Relaxed structures: Pnna BiNbO4(010) on Pcca BiGaO3(001)

1 cell of BiNbO4(010) on 1 of BiGaO3(001), with [001] along [010]; the film is strained by +3.3% and −4.7% in the plane and −0.5% along its normal. The learned potential PET-MAD placed the film on the substrate, for up to three pairs of terminations. DFT then relaxed up to 6 Å on each side of the interface, with the rest of the substrate held and the rest of the film rigid, and the same atoms of each slab alone.

The interface (16 Bi, 8 Ga, 8 Nb and 56 O atoms), relaxed in r2SCAN+rVV10:
88
Lattice="5.1431 0 0 0 5.4134 0 0 0 56" pbc="T T F"
O 3.397 3.028 6.671
Bi 4.869 4.145 7.682
Ga 2.709 2.04 8.013
O 0.915 2.176 8.329
O 3.631 0.543 8.601
O 3.619 3.261 9.297
O 0.881 4.848 9.793
Bi 5.062 1.34 10.1
Ga 2.452 4.161 10.442
O 1.88 2.678 11.456
O 3.313 5.403 11.515
Ga 2.572 1.353 12.568
Bi 0 4.06 12.833
O 1.187 0.512 13.455
O 3.956 2.194 13.455
O 1.187 3.219 14.462
O 3.956 4.901 14.462
Bi 0 1.353 15.084
Ga 2.572 4.06 15.349
O 1.854 0 16.428
O 3.289 2.707 16.428
Ga 2.572 1.353 17.507
Bi 0 4.06 17.772
O 3.956 0.512 18.394
O 1.187 2.194 18.394
O 3.956 3.219 19.401
O 1.187 4.901 19.401
Bi 0 1.353 20.022
Ga 2.572 4.06 20.288
O 1.836 2.711 21.36
O 3.272 5.4 21.374
Ga 2.688 1.446 22.417
Bi 0.101 3.887 22.776
O 4.226 2.068 23.183
O 1.517 0.495 23.501
O 1.565 3.163 24.205
Ga 2.479 4.709 24.57
O 4.317 4.759 24.646
Bi 0.319 1.26 25.433
O 1.962 0.147 26.11
Bi 3.565 3.866 27.243
O 4.501 0.326 27.653
O 0.434 3.106 27.745
O 2.848 2.226 28.852
O 2.483 4.74 28.93
Nb 3.871 0.802 29.454
Nb 1.147 3.407 29.499
O 0.261 1.732 30.136
O 4.96 4.516 30.139
O 3.031 0.56 31.242
O 2.063 3.239 31.312
Bi 1.386 1.368 32.424
Bi 3.711 4.074 32.42
O 2.975 2.232 33.583
O 2.121 4.939 33.582
O 5.116 0.661 34.623
O 5.127 3.367 34.62
Nb 3.832 1.8 35.322
Nb 1.265 4.507 35.324
O 2.509 0.704 36.024
O 2.591 3.411 36.023
O 4.697 2.214 37.067
O 0.399 4.917 37.067
Bi 1.137 1.341 38.232
Bi 3.956 4.045 38.226
O 4.689 0.477 39.388
O 0.405 3.185 39.386
O 2.539 2.033 40.433
O 2.55 4.742 40.435
Nb 3.834 0.903 41.131
Nb 1.259 3.609 41.133
O 0.006 2.01 41.829
O 5.084 4.714 41.831
O 2.973 0.496 42.881
O 2.123 3.2 42.879
Bi 1.386 1.368 44.042
Bi 3.711 4.074 44.038
O 3.091 2.137 45.087
O 2.047 4.878 45.16
O 4.824 0.198 46.243
O 0.253 2.908 46.227
Nb 3.917 1.684 46.864
Nb 1.329 4.306 46.932
O 2.832 3.412 47.406
O 2.216 0.827 47.472
O 4.631 1.735 48.659
O 0.727 4.569 48.772
Bi 1.289 1.053 49.345

The strained slab of Pnna BiNbO4(010) alone (8 Bi, 8 Nb and 32 O atoms), relaxed in r2SCAN+rVV10:
48
Lattice="5.1431 0 0 0 5.4134 0 0 0 35.84" pbc="T T F"
Bi 3.808 4.334 6.835
O 4.389 0.828 7.376
O 0.494 3.674 7.478
O 2.308 2.041 8.695
O 2.891 4.599 8.698
Nb 3.771 1.107 9.209
Nb 1.169 3.729 9.295
O 4.866 2.509 9.919
O 0.289 5.231 9.898
O 3.042 0.546 10.977
O 2.026 3.275 11.054
Bi 1.389 1.36 12.113
Bi 3.714 4.066 12.109
O 2.979 2.224 13.272
O 2.124 4.931 13.271
O 5.119 0.653 14.312
O 5.13 3.36 14.309
Nb 3.835 1.792 15.011
Nb 1.268 4.499 15.013
O 2.512 0.697 15.713
O 2.594 3.403 15.712
O 4.7 2.206 16.755
O 0.403 4.909 16.755
Bi 1.14 1.333 17.92
Bi 3.959 4.037 17.915
O 4.692 0.469 19.077
O 0.408 3.177 19.075
O 2.542 2.025 20.122
O 2.553 4.734 20.124
Nb 3.837 0.895 20.819
Nb 1.262 3.602 20.822
O 0.009 2.002 21.518
O 5.087 4.706 21.52
O 2.976 0.488 22.57
O 2.126 3.192 22.568
Bi 1.389 1.36 23.731
Bi 3.714 4.066 23.726
O 3.094 2.129 24.776
O 2.05 4.87 24.849
O 4.827 0.19 25.932
O 0.256 2.9 25.916
Nb 3.92 1.676 26.552
Nb 1.332 4.298 26.621
O 2.835 3.404 27.095
O 2.219 0.819 27.161
O 4.634 1.728 28.347
O 0.73 4.561 28.461
Bi 1.292 1.045 29.034
